Relaxed crystal structures

MnIr2B (P-6m2), relaxed in r2SCAN:
{"group": "P-6m2", "cell": {"a": 2.802, "c": 7.33}, "sites": [["Mn", "1a", 0, 0, 0], ["Ir", "2h", "1/3", "2/3", 0.301], ["B", "1f", "2/3", "1/3", 0.5]]}

MnCo2B (Cm), relaxed in r2SCAN:
{"group": "Cm", "cell": {"a": 4.347, "b": 2.714, "c": 6.866, "beta": 100.78}, "sites": [["Mn", "2a", 0, 0, 0], ["Co", "2a", 0.4318, 0, 0.3041], ["Co", "2a", 0.5633, 0, 0.698], ["B", "2a", 0.8505, 0, 0.5018]]}

MnOs2B (R3m), relaxed in r2SCAN:
{"group": "R3m", "cell": {"a": 2.79, "c": 21.52}, "sites": [["Mn", "3a", 0, 0, 0], ["Os", "3a", 0, 0, 0.4311], ["Os", "3a", 0, 0, 0.5672], ["B", "3a", 0, 0, 0.1658]]}
